Relaxed point defects in Nb3Ge (P4/mmm)

Each is one defect in a periodic cell, named by the atoms that it adds and removes. Nearby atoms may have rearranged, and its site needn't be the most stable one. Unless it was free, the lattice is the bulk crystal's, which may come from another functional.

One Nb vacancy (Ge12Nb35), relaxed in r2SCAN:
47
Lattice="-8.8813 0 3.51 0 -8.8813 3.51 8.8813 8.8813 3.51" pbc="T T T"
Nb -0.006 -0.007 1.657
Ge -0.002 -2.582 1.757
Ge -2.581 -0.003 1.757
Nb -1.869 -7.012 3.51
Nb -4.44 -4.441 3.51
Nb 0.001 -4.429 3.546
Nb -7.011 -1.87 3.51
Nb -1.938 -1.939 3.492
Nb 1.936 -1.946 3.49
Nb -4.428 0 3.546
Nb 4.441 -0.001 3.51
Nb -1.945 1.935 3.49
Nb 1.94 1.938 3.489
Nb 0.001 4.44 3.51
Nb 4.442 4.441 3.511
Nb 7.016 7.015 3.507
Ge 6.323 0.003 5.25
Ge 0.004 6.321 5.25
Nb -4.442 -6.714 5.266
Ge -0.003 -6.322 5.28
Nb -6.713 -4.443 5.266
Nb -2.166 -4.449 5.275
Nb 2.165 -4.447 5.274
Ge 0.001 -2.399 5.274
Nb -4.448 -2.167 5.275
Nb 4.447 -2.165 5.256
Ge -6.321 -0.004 5.28
Ge -2.398 0 5.274
Ge 2.399 -0.001 5.256
Nb -4.446 2.164 5.274
Nb 4.449 2.166 5.255
Ge 0 2.398 5.256
Nb -2.164 4.446 5.256
Nb 2.167 4.448 5.255
Nb 6.714 4.442 5.264
Nb 4.443 6.713 5.264
Nb -7.015 -7.016 7.023
Nb -4.441 -4.442 7.019
Nb -1.938 -1.94 7.041
Nb 1.946 -1.936 7.04
Nb 4.429 -0.001 6.984
Nb -1.935 1.945 7.04
Nb 1.939 1.938 7.038
Nb 0 4.428 6.984
Ge 2.582 0.002 8.773
Ge 0.003 2.581 8.773
Nb 0.007 0.006 8.873
